Relaxed structures: R-3m Bi2Se3(0001) on P21/c TaON(100)

5 cells of Bi2Se3(0001) on 3 of TaON(100), with [10-10] along [011]; the film is strained by +4.9% and +0.0% in the plane and −2.4% along its normal. The learned potential PET-MAD placed the film on the substrate, for up to three pairs of terminations. DFT then relaxed up to 6 Å on each side of the interface, with the rest of the substrate held and the rest of the film rigid, and the same atoms of each slab alone.

The interface (30 Bi, 48 N, 48 O, 45 Se and 48 Ta atoms), relaxed in r2SCAN+rVV10:
219
Lattice="5.0313 5.1739 0 -10.0627 5.1739 0 0 0 60.48" pbc="T T F"
O -3.683 2.797 6.77
O 1.349 2.797 6.77
O -8.894 5.383 6.771
O -3.862 5.383 6.771
O 1.169 5.383 6.771
O -3.683 7.971 6.77
Ta -4.674 3.987 7.915
Ta 0.358 3.987 7.915
Ta -7.905 6.575 7.912
Ta -2.874 6.575 7.912
Ta 2.158 6.575 7.912
Ta -4.674 9.161 7.915
N -1.252 2.757 8.506
N -6.296 5.346 8.503
N -1.265 5.346 8.503
N 3.767 5.346 8.503
N -6.283 7.931 8.506
N -1.252 7.931 8.506
N -3.812 2.645 9.258
N 1.22 2.645 9.258
N -8.768 5.233 9.257
N -3.737 5.233 9.257
N 1.295 5.233 9.257
N -3.812 7.819 9.258
Ta -0.277 1.399 9.872
Ta -7.27 3.986 9.87
Ta -2.238 3.986 9.87
Ta 2.793 3.986 9.87
Ta -5.309 6.573 9.872
Ta -0.277 6.573 9.872
O -1.636 2.288 10.998
O -5.911 4.876 10.997
O -0.88 4.875 10.997
O 4.152 4.875 10.997
O -6.667 7.462 10.998
O -1.636 7.462 10.998
O -3.372 3.96 11.649
O 1.659 3.96 11.649
O -3.372 9.134 11.649
O 0.857 1.373 11.651
O -4.174 6.547 11.651
O 0.858 6.547 11.651
Ta -2.74 2.242 12.755
Ta -4.807 4.829 12.755
Ta 0.225 4.829 12.755
Ta -7.772 7.416 12.755
Ta -2.74 7.416 12.755
Ta -4.807 10.003 12.755
N -1.29 0.995 13.486
N -6.257 3.582 13.486
N -1.226 3.582 13.486
N -6.321 6.169 13.486
N -1.29 6.169 13.486
N -6.257 8.756 13.486
N -3.805 3.473 14.045
N 1.226 3.473 14.045
N -8.773 6.06 14.045
N -3.742 6.06 14.045
N 1.29 6.06 14.045
N -3.805 8.647 14.045
Ta -0.225 2.226 14.776
Ta -7.322 4.813 14.776
Ta -2.291 4.813 14.776
Ta 2.74 4.813 14.776
Ta -5.256 7.4 14.776
Ta -0.225 7.4 14.776
O -0.864 0.496 15.9
O -1.652 3.083 15.9
O -5.895 5.67 15.9
O -0.864 5.67 15.9
O -6.683 8.257 15.9
O -1.652 8.257 15.9
O -4.168 2.208 16.518
O 0.864 2.208 16.518
O -8.411 4.795 16.518
O -3.379 4.795 16.518
O 1.652 4.795 16.518
O -4.168 7.382 16.518
Ta 0.225 0.478 17.643
Ta -2.74 3.065 17.643
Ta 2.291 3.065 17.643
Ta -4.807 5.652 17.643
Ta 0.225 5.652 17.643
Ta -2.74 8.239 17.643
N -1.29 1.818 18.374
N -6.257 4.405 18.374
N -1.226 4.405 18.374
N 3.805 4.405 18.374
N -6.321 6.992 18.374
N -1.29 6.992 18.374
N 1.29 1.709 18.933
N -3.805 4.296 18.933
N 1.226 4.296 18.933
N -3.742 6.883 18.933
N 1.29 6.883 18.933
N -3.805 9.47 18.933
Ta -5.256 3.049 19.664
Ta -0.225 3.049 19.664
Ta -7.322 5.636 19.664
Ta -2.291 5.636 19.664
Ta 2.74 5.636 19.664
Ta -5.256 8.223 19.664
O -0.858 1.321 20.778
O -6.698 3.903 20.772
O -1.66 3.906 20.776
O 3.373 3.907 20.779
O -5.884 6.496 20.776
O -0.851 6.487 20.774
O -4.155 3.02 21.413
O 0.877 3.019 21.415
O -8.427 5.605 21.418
O -3.386 5.609 21.422
O 1.642 5.603 21.416
O -4.154 8.191 21.422
Ta 0.26 1.302 22.539
Ta -2.771 3.887 22.536
Ta 2.251 3.888 22.538
Ta -4.761 6.479 22.541
Ta 0.264 6.471 22.531
Ta -2.788 9.062 22.541
N -6.256 5.234 23.127
N -1.297 7.812 23.137
N -1.277 2.654 23.163
N -1.227 5.23 23.17
N 3.801 5.233 23.163
N -6.306 7.827 23.164
N -3.736 2.54 23.877
N 1.296 2.539 23.892
N -8.85 5.128 23.902
N -3.799 5.128 23.906
N 1.222 5.127 23.893
N -3.741 7.715 23.926
Ta -2.17 1.326 24.496
Ta -5.377 3.906 24.465
Ta -0.341 3.907 24.525
Ta -7.204 6.49 24.48
Ta -2.151 6.493 24.504
Ta -5.4 9.083 24.524
O -1.044 2.375 25.626
O -6.527 4.948 25.573
O -1.437 4.989 25.644
O 3.508 4.978 25.613
O -6.16 7.575 25.644
O -0.985 7.562 25.582
Se 1.132 3.818 27.893
Se -3.044 2.821 27.996
Se -4.763 9.939 27.989
Se -5.871 5.836 28.192
Se -2.062 6.893 28.167
Bi -0.576 2.078 29.384
Bi 0.42 6.178 29.484
Bi -6.585 8.265 29.48
Bi -7.62 4.109 29.612
Bi -3.618 5.126 29.669
Se -1.19 4.303 31.398
Se 2.767 5.474 31.355
Se -8.36 6.558 31.373
Se -5.274 3.26 31.48
Se -4.343 7.527 31.459
Bi -2.956 2.6 33.306
Bi 1.069 3.635 33.306
Bi -5.975 5.705 33.306
Bi -1.95 6.739 33.306
Bi -4.968 9.844 33.306
Se -0.612 1.889 34.813
Se -7.656 3.959 34.813
Se -3.631 4.994 34.813
Se 0.394 6.028 34.813
Se -6.65 8.098 34.813
Se -5.3 3.342 37.517
Se -1.275 4.377 37.517
Se 2.751 5.412 37.517
Se -8.318 6.446 37.517
Se -4.293 7.481 37.517
Bi -2.959 2.627 39.023
Bi 1.066 3.662 39.023
Bi -5.978 5.732 39.023
Bi -1.953 6.766 39.023
Bi -4.971 9.871 39.023
Se -0.609 1.926 40.913
Se -7.653 3.995 40.913
Se -3.628 5.03 40.913
Se 0.397 6.065 40.913
Se -6.647 8.134 40.913
Bi -5.304 3.29 42.809
Bi -1.279 4.325 42.809
Bi 2.746 5.36 42.809
Bi -8.323 6.395 42.809
Bi -4.298 7.429 42.809
Se -2.96 2.579 44.316
Se 1.065 3.614 44.316
Se -5.979 5.684 44.316
Se -1.954 6.718 44.316
Se -4.973 9.823 44.316
Se -0.604 1.962 47.02
Se -7.648 4.032 47.02
Se -3.623 5.067 47.02
Se 0.403 6.101 47.02
Se -6.641 8.171 47.02
Bi -5.307 3.317 48.527
Bi -1.282 4.352 48.527
Bi 2.743 5.387 48.527
Bi -8.326 6.422 48.527
Bi -4.301 7.456 48.527
Se -2.967 2.575 50.397
Se 1.058 3.61 50.397
Se -5.985 5.679 50.397
Se -1.96 6.714 50.397
Se -4.979 9.818 50.397
Bi -0.623 1.84 52.3
Bi -3.642 4.944 52.3
Bi 0.383 5.979 52.3
Bi -6.66 8.048 52.3
Bi -2.636 9.083 52.3
Se -5.327 3.192 53.783
Se -1.301 4.227 53.783
Se 2.724 5.261 53.783
Se -8.345 6.296 53.783
Se -4.32 7.331 53.783

The strained slab of R-3m Bi2Se3(0001) alone (30 Bi and 45 Se atoms), relaxed in r2SCAN+rVV10:
75
Lattice="5.0313 5.1739 0 -10.0627 5.1739 0 0 0 40.32" pbc="T T F"
Se -2.921 2.747 7.293
Se 1.109 3.782 7.292
Se -5.94 5.851 7.293
Se -1.914 6.885 7.294
Se -4.933 9.99 7.293
Bi -0.58 2.029 8.776
Bi -7.626 4.098 8.776
Bi -3.602 5.132 8.776
Bi 0.425 6.168 8.776
Bi -6.616 8.236 8.776
Se -5.282 3.363 10.678
Se -1.256 4.399 10.677
Se 2.771 5.431 10.677
Se -8.298 6.468 10.678
Se -4.274 7.5 10.678
Bi -2.942 2.614 12.551
Bi 1.083 3.649 12.551
Bi -5.961 5.718 12.551
Bi -1.936 6.753 12.551
Bi -4.955 9.857 12.551
Se -0.599 1.903 14.059
Se -7.643 3.972 14.059
Se -3.618 5.007 14.059
Se 0.407 6.042 14.059
Se -6.636 8.111 14.059
Se -5.286 3.356 16.762
Se -1.261 4.39 16.762
Se 2.764 5.425 16.762
Se -8.305 6.46 16.762
Se -4.28 7.495 16.762
Bi -2.945 2.641 18.269
Bi 1.08 3.676 18.269
Bi -5.964 5.745 18.269
Bi -1.939 6.78 18.269
Bi -4.958 9.884 18.269
Se -0.595 1.939 20.159
Se -7.639 4.009 20.159
Se -3.614 5.044 20.159
Se 0.411 6.078 20.159
Se -6.633 8.148 20.159
Bi -5.29 3.304 22.055
Bi -1.265 4.338 22.055
Bi 2.76 5.373 22.055
Bi -8.309 6.408 22.055
Bi -4.284 7.443 22.055
Se -2.947 2.593 23.562
Se 1.078 3.628 23.562
Se -5.965 5.697 23.562
Se -1.94 6.732 23.562
Se -4.959 9.836 23.562
Se -0.59 1.976 26.265
Se -7.634 4.045 26.265
Se -3.609 5.08 26.265
Se 0.416 6.115 26.265
Se -6.628 8.185 26.265
Bi -5.293 3.331 27.772
Bi -1.268 4.365 27.772
Bi 2.757 5.4 27.772
Bi -8.312 6.435 27.772
Bi -4.287 7.47 27.772
Se -2.953 2.588 29.643
Se 1.072 3.623 29.643
Se -5.972 5.693 29.643
Se -1.947 6.727 29.643
Se -4.966 9.832 29.643
Bi -0.609 1.853 31.546
Bi -3.628 4.957 31.546
Bi 0.397 5.992 31.546
Bi -6.647 8.062 31.546
Bi -2.622 9.097 31.546
Se -5.313 3.205 33.028
Se -1.288 4.24 33.028
Se 2.737 5.275 33.028
Se -8.332 6.31 33.028
Se -4.307 7.345 33.028
